Relaxed structures: Fm-3m Cu(100) on Fm-3m BaSe(100)

17 cells of Cu(100) on 5 of BaSe(100), with [053] along [01-3]; the film is strained by +0.4% and +0.4% in the plane and −0.5% along its normal. The learned potential PET-MAD placed the film on the substrate, for up to three pairs of terminations. DFT then relaxed up to 6 Å on each side of the interface, with the rest of the substrate held and the rest of the film rigid, and the same atoms of each slab alone.

The interface (Ba30Cu119Se30), relaxed in r2SCAN+rVV10:
179
Lattice="4.6734 9.3468 0 -9.3468 4.6734 0 0 0 43.2" pbc="T T F"
Se 0.002 0.005 6.818
Ba -2.334 2.34 6.841
Se -4.672 4.679 6.818
Se 0.002 4.679 6.818
Ba -7.008 7.014 6.841
Ba -2.334 7.014 6.841
Ba 2.339 7.014 6.841
Se -4.672 9.352 6.818
Se 0.002 9.352 6.818
Ba -2.334 11.687 6.841
Ba 0.003 0.005 10.07
Se -2.335 2.343 10.076
Ba -4.67 4.679 10.07
Ba 0.003 4.679 10.07
Se -7.008 7.017 10.076
Se -2.335 7.017 10.076
Se 2.338 7.017 10.076
Ba -4.67 9.352 10.07
Ba 0.003 9.352 10.07
Se -2.335 11.69 10.076
Se 0 0 13.391
Ba -2.337 2.337 13.391
Se -4.673 4.673 13.391
Se 0 4.673 13.391
Ba -7.01 7.01 13.391
Ba -2.337 7.01 13.391
Ba 2.337 7.01 13.391
Se -4.673 9.347 13.391
Se 0 9.347 13.391
Ba -2.337 11.684 13.391
Ba 0 0 16.695
Se -2.337 2.337 16.695
Ba -4.673 4.673 16.695
Ba 0 4.673 16.695
Se -7.01 7.01 16.695
Se -2.337 7.01 16.695
Se 2.337 7.01 16.695
Ba -4.673 9.347 16.695
Ba 0 9.347 16.695
Se -2.337 11.684 16.695
Ba -2.34 2.321 19.992
Se -4.662 4.67 19.967
Se 0.002 4.67 19.962
Ba -6.998 7.003 20
Ba -2.344 7.005 20.007
Ba 2.335 7.014 20.012
Se -4.678 9.347 19.97
Se -0.005 9.33 19.968
Se 4.673 9.345 19.968
Ba -2.334 11.683 19.963
Ba -4.663 4.629 23.23
Ba -0.002 4.632 23.19
Ba -9.316 4.672 23.227
Ba -0.041 9.347 23.228
Ba -4.664 9.376 23.225
Se -2.341 11.693 23.2
Se -2.32 2.272 23.323
Se -6.942 7.027 23.354
Se -2.354 6.964 23.413
Se 2.285 7.03 23.439
Cu -2.396 11.803 25.706
Cu -2.131 1.407 25.761
Cu -3.486 6.873 25.797
Cu -6.025 7.397 25.779
Cu 2.022 8.216 25.813
Cu 1.504 5.772 25.881
Cu -1.04 6.368 25.866
Cu 0.887 3.252 25.966
Cu -1.618 3.845 25.951
Cu -6.551 4.933 26.003
Cu -2.923 9.347 26.029
Cu 0.07 11.288 26.01
Cu -4.862 12.336 26.028
Cu 0.346 0.806 26.108
Cu -4.068 4.39 26.126
Cu -0.475 8.816 26.119
Cu -5.402 9.887 26.101
Cu -0.063 4.831 27.606
Cu -0.643 2.343 27.692
Cu -3.073 2.856 27.727
Cu -5.609 3.413 27.706
Cu -2.518 5.384 27.684
Cu -5.019 5.96 27.659
Cu -7.467 6.466 27.734
Cu 2.942 6.742 27.73
Cu 0.506 7.255 27.666
Cu -2.005 7.806 27.723
Cu -4.466 8.316 27.652
Cu -6.952 8.911 27.674
Cu 3.456 9.204 27.66
Cu 1.1 9.756 27.654
Cu -1.449 10.346 27.715
Cu -3.872 10.864 27.713
Cu -3.345 13.286 27.704
Cu 0.343 0.809 29.464
Cu -2.117 1.365 29.491
Cu 0.882 3.302 29.471
Cu -1.569 3.859 29.474
Cu -4.058 4.397 29.46
Cu -6.515 4.948 29.484
Cu 1.442 5.753 29.475
Cu -1.011 6.314 29.477
Cu -3.503 6.856 29.488
Cu -5.974 7.428 29.488
Cu 1.985 8.24 29.486
Cu -0.467 8.796 29.459
Cu -2.958 9.328 29.48
Cu -5.416 9.881 29.463
Cu 0.082 11.256 29.483
Cu -2.402 11.814 29.509
Cu -4.883 12.373 29.481
Cu -0.614 2.33 31.262
Cu -3.088 2.88 31.262
Cu -5.562 3.429 31.262
Cu -0.064 4.804 31.262
Cu -2.538 5.354 31.262
Cu -5.012 5.903 31.262
Cu -7.486 6.453 31.262
Cu 2.96 6.728 31.262
Cu 0.486 7.278 31.262
Cu -1.988 7.828 31.262
Cu -4.463 8.378 31.262
Cu -6.937 8.927 31.262
Cu 3.51 9.202 31.262
Cu 1.036 9.752 31.262
Cu -1.438 10.302 31.262
Cu -3.913 10.852 31.262
Cu -3.363 13.326 31.262
Cu 0.349 0.818 33.005
Cu -2.125 1.368 33.005
Cu 0.899 3.292 33.005
Cu -1.575 3.842 33.005
Cu -4.05 4.392 33.005
Cu -6.524 4.942 33.005
Cu 1.448 5.766 33.005
Cu -1.026 6.316 33.005
Cu -3.5 6.866 33.005
Cu -5.974 7.416 33.005
Cu 1.998 8.241 33.005
Cu -0.476 8.79 33.005
Cu -2.95 9.34 33.005
Cu -5.424 9.89 33.005
Cu 0.074 11.265 33.005
Cu -2.4 11.814 33.005
Cu -4.874 12.364 33.005
Cu -0.615 2.328 34.773
Cu -3.089 2.877 34.773
Cu -5.563 3.427 34.773
Cu -0.065 4.802 34.773
Cu -2.539 5.352 34.773
Cu -5.013 5.902 34.773
Cu -7.488 6.451 34.773
Cu 2.959 6.726 34.773
Cu 0.485 7.276 34.773
Cu -1.989 7.826 34.773
Cu -4.464 8.376 34.773
Cu -6.938 8.925 34.773
Cu 3.509 9.2 34.773
Cu 1.035 9.75 34.773
Cu -1.44 10.3 34.773
Cu -3.914 10.85 34.773
Cu -3.364 13.324 34.773
Cu 0.348 0.815 36.481
Cu -2.126 1.365 36.481
Cu 0.898 3.289 36.481
Cu -1.576 3.839 36.481
Cu -4.05 4.389 36.481
Cu -6.524 4.939 36.481
Cu 1.448 5.763 36.481
Cu -1.026 6.313 36.481
Cu -3.501 6.863 36.481
Cu -5.975 7.413 36.481
Cu 1.998 8.238 36.481
Cu -0.476 8.787 36.481
Cu -2.951 9.337 36.481
Cu -5.425 9.887 36.481
Cu 0.073 11.261 36.481
Cu -2.401 11.811 36.481
Cu -4.875 12.361 36.481

The strained slab of Fm-3m Cu(100) alone (Cu119), relaxed in r2SCAN+rVV10:
119
Lattice="4.6734 9.3468 0 -9.3468 4.6734 0 0 0 24" pbc="T T F"
Cu 0.35 0.811 6.718
Cu -2.124 1.361 6.719
Cu 0.9 3.285 6.718
Cu -1.574 3.835 6.718
Cu -4.048 4.384 6.718
Cu -6.523 4.935 6.718
Cu 1.45 5.759 6.718
Cu -1.024 6.309 6.718
Cu -3.498 6.859 6.718
Cu -5.973 7.409 6.718
Cu 2.001 8.234 6.718
Cu -0.474 8.783 6.718
Cu -2.948 9.333 6.718
Cu -5.422 9.883 6.718
Cu 0.076 11.257 6.718
Cu -2.398 11.807 6.718
Cu -4.872 12.357 6.718
Cu -0.612 2.323 8.434
Cu -3.086 2.873 8.434
Cu -5.56 3.423 8.434
Cu -0.062 4.797 8.434
Cu -2.536 5.347 8.434
Cu -5.01 5.897 8.434
Cu -7.485 6.446 8.434
Cu 2.962 6.721 8.434
Cu 0.488 7.271 8.434
Cu -1.986 7.821 8.434
Cu -4.46 8.371 8.434
Cu -6.934 8.921 8.434
Cu 3.512 9.195 8.434
Cu 1.038 9.745 8.434
Cu -1.436 10.295 8.434
Cu -3.91 10.845 8.434
Cu -3.361 13.319 8.434
Cu 0.351 0.811 10.221
Cu -2.124 1.361 10.221
Cu 0.9 3.285 10.221
Cu -1.574 3.835 10.221
Cu -4.048 4.385 10.221
Cu -6.522 4.935 10.221
Cu 1.45 5.759 10.221
Cu -1.024 6.309 10.221
Cu -3.498 6.859 10.221
Cu -5.972 7.409 10.221
Cu 2 8.233 10.221
Cu -0.474 8.783 10.221
Cu -2.948 9.333 10.221
Cu -5.423 9.883 10.221
Cu 0.076 11.258 10.221
Cu -2.398 11.807 10.221
Cu -4.873 12.357 10.221
Cu -0.612 2.323 12.001
Cu -3.086 2.873 12.001
Cu -5.56 3.423 12.001
Cu -0.062 4.797 12.001
Cu -2.536 5.347 12.001
Cu -5.01 5.897 12.001
Cu -7.484 6.447 12.001
Cu 2.962 6.722 12.001
Cu 0.488 7.271 12.001
Cu -1.986 7.821 12.001
Cu -4.46 8.371 12.001
Cu -6.934 8.921 12.001
Cu 3.512 9.196 12.001
Cu 1.038 9.746 12.001
Cu -1.436 10.295 12.001
Cu -3.91 10.845 12.001
Cu -3.361 13.319 12.001
Cu 0.351 0.811 13.744
Cu -2.123 1.361 13.744
Cu 0.901 3.286 13.744
Cu -1.573 3.836 13.744
Cu -4.048 4.385 13.744
Cu -6.522 4.935 13.744
Cu 1.451 5.76 13.744
Cu -1.024 6.31 13.744
Cu -3.498 6.859 13.744
Cu -5.972 7.409 13.744
Cu 2.001 8.234 13.744
Cu -0.474 8.784 13.744
Cu -2.948 9.334 13.744
Cu -5.422 9.883 13.744
Cu 0.076 11.258 13.744
Cu -2.398 11.808 13.744
Cu -4.872 12.358 13.744
Cu -0.613 2.321 15.512
Cu -3.087 2.871 15.512
Cu -5.561 3.421 15.512
Cu -0.063 4.795 15.512
Cu -2.537 5.345 15.512
Cu -5.011 5.895 15.512
Cu -7.485 6.445 15.512
Cu 2.961 6.72 15.512
Cu 0.487 7.269 15.512
Cu -1.987 7.819 15.512
Cu -4.461 8.369 15.512
Cu -6.936 8.919 15.512
Cu 3.511 9.194 15.512
Cu 1.037 9.744 15.512
Cu -1.437 10.293 15.512
Cu -3.912 10.843 15.512
Cu -3.362 13.317 15.512
Cu 0.35 0.808 17.22
Cu -2.124 1.358 17.22
Cu 0.9 3.283 17.22
Cu -1.574 3.832 17.22
Cu -4.048 4.382 17.22
Cu -6.522 4.932 17.22
Cu 1.45 5.757 17.22
Cu -1.024 6.306 17.22
Cu -3.498 6.856 17.22
Cu -5.972 7.406 17.22
Cu 2 8.231 17.22
Cu -0.474 8.781 17.22
Cu -2.948 9.331 17.22
Cu -5.423 9.88 17.22
Cu 0.076 11.255 17.22
Cu -2.399 11.805 17.22
Cu -4.873 12.354 17.22
